Relaxed structures: Pm-3m KMgF3(110) on Pnma LaGaO3(100)

2 cells of KMgF3(110) on 1 of LaGaO3(100), with [1-10] along [001]; the film is strained by −1.4% and −1.6% in the plane and +1.1% along its normal. The learned potential PET-MAD placed the film on the substrate, for up to three pairs of terminations. DFT then relaxed up to 6 Å on each side of the interface, with the rest of the substrate held and the rest of the film rigid, and the same atoms of each slab alone.

The interface (42 F, 14 Ga, 14 K, 14 La, 14 Mg and 42 O atoms), relaxed in r2SCAN+rVV10:
140
Lattice="5.5103 0 0 0 7.7711 0 0 0 51.84" pbc="T T F"
O 1.032 3.967 6.683
O 1.028 7.688 6.683
La 0.16 1.944 7.529
O 3.164 5.83 7.535
O 2.596 1.939 7.711
Ga 2.615 3.963 7.724
La 0.061 5.83 7.746
Ga 2.613 7.696 7.723
O 4.293 0.219 8.784
O 4.291 3.667 8.78
O 1.589 4.148 9.317
O 1.587 7.505 9.316
La 2.841 1.942 10.239
O 0.347 1.943 10.38
Ga 5.508 3.898 10.398
O 5.153 5.828 10.389
Ga 5.508 7.759 10.399
La 2.749 5.828 10.593
O 4.005 0.286 11.643
O 4.006 3.598 11.643
O 1.233 4.173 11.944
O 1.233 7.484 11.944
La 5.482 1.943 13.049
O 3.137 5.828 13.121
Ga 2.755 0 13.17
O 2.374 1.943 13.22
Ga 2.755 3.886 13.17
La 0.028 5.828 13.292
O 4.277 0.287 14.396
O 4.277 3.599 14.396
O 1.522 4.173 14.69
O 1.522 7.484 14.69
La 2.784 1.943 15.794
Ga 0 0 15.916
Ga 0 3.886 15.916
O 5.129 5.828 15.866
O 0.382 1.943 15.966
La 2.727 5.828 16.038
O 3.988 0.287 17.142
O 3.988 3.599 17.142
O 1.233 4.173 17.435
O 1.233 7.484 17.435
La 5.482 1.943 18.539
O 3.137 5.828 18.611
Ga 2.755 0 18.661
O 2.374 1.943 18.711
Ga 2.755 3.886 18.661
La 0.028 5.828 18.783
O 4.279 0.268 19.878
O 4.279 3.617 19.878
O 1.518 4.167 20.18
O 1.519 7.489 20.18
La 2.775 1.942 21.29
Ga 0.01 0.009 21.398
O 0.367 1.943 21.437
Ga 0.01 3.876 21.398
O 5.159 5.829 21.405
La 2.713 5.828 21.53
O 4 0.266 22.592
O 4.001 3.619 22.592
O 1.227 4.136 22.955
O 1.227 7.52 22.955
La 5.468 1.943 24.038
O 3.022 5.828 24.033
Ga 2.82 0.039 24.127
O 2.375 1.943 24.102
Ga 2.82 3.846 24.126
La 5.436 5.829 24.175
O 4.319 0.134 25.305
O 4.319 3.751 25.306
F 1.448 4.059 25.638
F 1.449 7.596 25.638
F 0.154 1.942 26.915
K 2.787 1.942 26.917
F 5.437 5.828 26.895
Mg 5.453 0.017 26.952
Mg 5.453 3.868 26.952
K 2.776 5.827 26.991
F 4.089 0.03 28.364
F 1.313 3.922 28.398
F 4.089 3.854 28.364
F 1.313 7.733 28.397
Mg 2.71 0.001 29.789
F 2.702 1.942 29.789
K 5.479 1.941 29.798
Mg 2.71 3.882 29.789
F 2.744 5.827 29.795
K 5.475 5.827 29.802
F 4.095 0.005 31.203
F 1.341 3.889 31.215
F 4.096 3.878 31.203
F 1.341 7.765 31.215
K 2.713 1.941 32.625
F 5.469 1.941 32.625
Mg 5.469 3.884 32.625
K 2.713 5.827 32.625
F 5.469 5.827 32.625
Mg 5.469 7.77 32.625
F 1.336 3.884 34.038
F 4.091 3.884 34.038
F 1.336 7.77 34.038
F 4.091 7.77 34.038
F 2.713 1.941 35.45
K 5.469 1.941 35.45
Mg 2.713 3.884 35.45
F 2.713 5.827 35.45
K 5.469 5.827 35.45
Mg 2.713 7.77 35.45
F 1.336 3.884 36.862
F 4.091 3.884 36.862
F 1.336 7.77 36.862
F 4.091 7.77 36.862
K 2.713 1.941 38.275
F 5.469 1.941 38.275
Mg 5.469 3.884 38.275
K 2.713 5.827 38.275
F 5.469 5.827 38.275
Mg 5.469 7.77 38.275
F 1.336 3.884 39.687
F 4.091 3.884 39.687
F 1.336 7.77 39.687
F 4.091 7.77 39.687
F 2.72 1.942 41.103
K 5.438 1.939 41.077
Mg 2.708 3.885 41.116
F 2.72 5.827 41.103
K 5.438 5.824 41.077
Mg 2.708 7.77 41.116
F 1.244 3.885 42.409
F 1.244 7.77 42.409
F 3.986 0 42.644
F 3.986 3.886 42.644
Mg 0.014 0 43.871
Mg 0.014 3.886 43.871
F 5.229 1.943 44.011
F 5.229 5.829 44.011
K 2.595 1.946 44.133
K 2.595 5.831 44.133
F 1.356 0.001 45.166
F 1.356 3.887 45.166

The strained slab of Pm-3m KMgF3(110) alone (42 F, 14 K and 14 Mg atoms), relaxed in r2SCAN+rVV10:
70
Lattice="5.5103 0 0 0 7.7711 0 0 0 33.6" pbc="T T F"
F 1.372 3.883 7.102
F 1.37 7.77 7.101
K 2.589 1.94 8.119
K 2.591 5.827 8.108
F 5.231 1.941 8.246
F 5.232 5.826 8.244
Mg 0.009 3.884 8.37
Mg 0.009 7.769 8.37
F 3.97 3.884 9.588
F 3.971 7.769 9.589
F 1.22 3.884 9.853
F 1.221 7.769 9.852
F 2.711 1.94 11.137
Mg 2.701 3.883 11.127
F 2.712 5.826 11.139
Mg 2.701 7.768 11.127
K 5.435 1.941 11.166
K 5.436 5.826 11.167
F 4.107 3.882 12.524
F 4.107 7.769 12.525
F 1.355 3.883 12.589
F 1.355 7.768 12.589
K 2.708 1.939 13.975
F 5.463 1.939 13.975
Mg 5.463 3.882 13.975
K 2.708 5.825 13.975
F 5.463 5.825 13.975
Mg 5.463 7.768 13.975
F 1.33 3.882 15.388
F 4.085 3.882 15.388
F 1.33 7.768 15.388
F 4.085 7.768 15.388
F 2.708 1.939 16.8
K 5.463 1.939 16.8
Mg 2.708 3.882 16.8
F 2.708 5.825 16.8
K 5.463 5.825 16.8
Mg 2.708 7.768 16.8
F 1.33 3.882 18.212
F 4.085 3.882 18.212
F 1.33 7.768 18.212
F 4.085 7.768 18.212
K 2.708 1.939 19.625
F 5.463 1.939 19.625
Mg 5.463 3.882 19.625
K 2.708 5.825 19.625
F 5.463 5.825 19.625
Mg 5.463 7.768 19.625
F 1.33 3.882 21.037
F 4.085 3.882 21.037
F 1.33 7.768 21.037
F 4.085 7.768 21.037
K 5.433 1.937 22.427
K 5.433 5.822 22.427
F 2.714 1.94 22.453
Mg 2.703 3.883 22.466
F 2.714 5.825 22.453
Mg 2.703 7.769 22.466
F 1.238 3.883 23.759
F 1.238 7.768 23.759
F 3.98 3.884 23.994
F 3.98 7.769 23.994
Mg 0.008 3.884 25.221
Mg 0.008 7.77 25.221
F 5.223 1.941 25.361
F 5.223 5.827 25.361
K 2.589 1.944 25.483
K 2.589 5.829 25.483
F 1.351 0 26.516
F 1.351 3.885 26.516

The interface (42 F, 14 Ga, 14 K, 14 La, 14 Mg and 42 O atoms), relaxed in r2SCAN+rVV10:
140
Lattice="5.5103 0 0 0 7.7711 0 0 0 51.84" pbc="T T F"
O 1.026 3.901 6.704
O 4.745 7.749 6.657
O 2.537 1.768 7.611
O 2.949 5.832 7.65
Ga 3.117 7.728 7.639
La 0.128 1.846 7.686
Ga 2.582 3.889 7.723
La 0.034 5.755 7.74
O 4.255 3.638 8.668
O 1.3 7.517 9.039
O 4.018 0.18 9.261
O 1.591 4.049 9.352
La 2.779 1.924 10.345
O 0.307 1.94 10.436
O 5.134 5.769 10.383
Ga 0.008 3.883 10.466
La 2.716 5.895 10.499
Ga 5.49 7.729 10.455
O 3.98 3.593 11.637
O 4.046 0.281 11.786
O 1.233 4.173 11.965
O 1.233 7.484 11.965
La 5.482 1.943 13.07
O 3.137 5.828 13.142
Ga 2.755 0 13.191
O 2.374 1.943 13.241
Ga 2.755 3.886 13.191
La 0.028 5.828 13.313
O 4.277 0.287 14.418
O 4.277 3.599 14.418
O 1.522 4.173 14.711
O 1.522 7.484 14.711
La 2.784 1.943 15.815
Ga 0 0 15.937
Ga 0 3.886 15.937
O 5.129 5.828 15.887
O 0.382 1.943 15.987
La 2.727 5.828 16.058
O 3.988 0.287 17.163
O 3.988 3.599 17.163
O 1.233 4.173 17.456
O 1.233 7.484 17.456
La 5.482 1.943 18.56
O 3.137 5.828 18.633
Ga 2.755 0 18.682
O 2.374 1.943 18.732
Ga 2.755 3.886 18.682
La 0.028 5.828 18.804
O 4.307 3.629 19.877
O 4.183 0.28 20.018
O 1.432 7.484 20.088
O 1.544 4.164 20.221
Ga 0.025 0.036 21.416
La 2.786 1.93 21.373
Ga 0.013 3.897 21.418
O 5.176 5.853 21.422
O 0.367 1.971 21.474
La 2.746 5.844 21.492
O 3.972 3.678 22.564
O 1.444 7.544 22.695
O 4.219 0.267 22.906
O 1.211 4.164 23.012
La 0.034 2.015 24.104
O 2.465 2 24.072
Ga 2.864 3.915 24.14
O 3.058 5.882 24.087
La 5.496 5.919 24.149
Ga 2.648 0.049 24.159
O 4.376 3.801 25.292
O 1.178 7.707 25.36
F 4.062 0.191 25.637
F 1.493 4.067 25.684
F 0.089 2.001 26.948
F 5.404 5.885 26.923
Mg 0.056 0.061 26.988
K 2.759 2.029 26.972
Mg 5.456 3.938 26.97
K 2.747 5.927 26.982
F 1.402 0.036 28.403
F 4.173 0.088 28.415
F 4.09 3.928 28.376
F 1.318 3.982 28.426
Mg 2.77 0.068 29.817
K 0 2.011 29.824
F 2.739 2.01 29.815
Mg 2.737 3.954 29.811
F 2.771 5.896 29.82
K 5.507 5.893 29.826
F 1.379 0.064 31.231
F 4.133 0.072 31.239
F 4.133 3.948 31.224
F 1.378 3.956 31.241
Mg 5.509 0.067 32.65
K 2.754 2.01 32.65
F 5.509 2.01 32.65
Mg 5.509 3.953 32.65
K 2.754 5.895 32.65
F 5.509 5.895 32.65
F 1.376 0.067 34.063
F 4.132 0.067 34.063
F 1.376 3.953 34.063
F 4.132 3.953 34.063
Mg 2.754 0.067 35.475
F 2.754 2.01 35.475
K 5.509 2.01 35.475
Mg 2.754 3.953 35.475
F 2.754 5.895 35.475
K 5.509 5.895 35.475
F 1.376 0.067 36.887
F 4.132 0.067 36.887
F 1.376 3.953 36.887
F 4.132 3.953 36.887
Mg 5.509 0.067 38.3
K 2.754 2.01 38.3
F 5.509 2.01 38.3
Mg 5.509 3.953 38.3
K 2.754 5.895 38.3
F 5.509 5.895 38.3
F 1.376 0.067 39.712
F 4.132 0.067 39.712
F 1.376 3.953 39.712
F 4.132 3.953 39.712
Mg 2.749 0.068 41.141
F 2.761 2.01 41.128
K 5.479 2.007 41.102
Mg 2.749 3.953 41.141
F 2.761 5.896 41.128
K 5.479 5.893 41.102
F 1.284 0.067 42.434
F 1.284 3.953 42.434
F 4.026 0.069 42.669
F 4.026 3.954 42.669
Mg 0.054 0.069 43.896
Mg 0.054 3.954 43.896
F 5.269 2.011 44.036
F 5.269 5.897 44.036
K 2.636 2.014 44.158
K 2.636 5.9 44.158
F 1.397 0.07 45.191
F 1.397 3.955 45.191
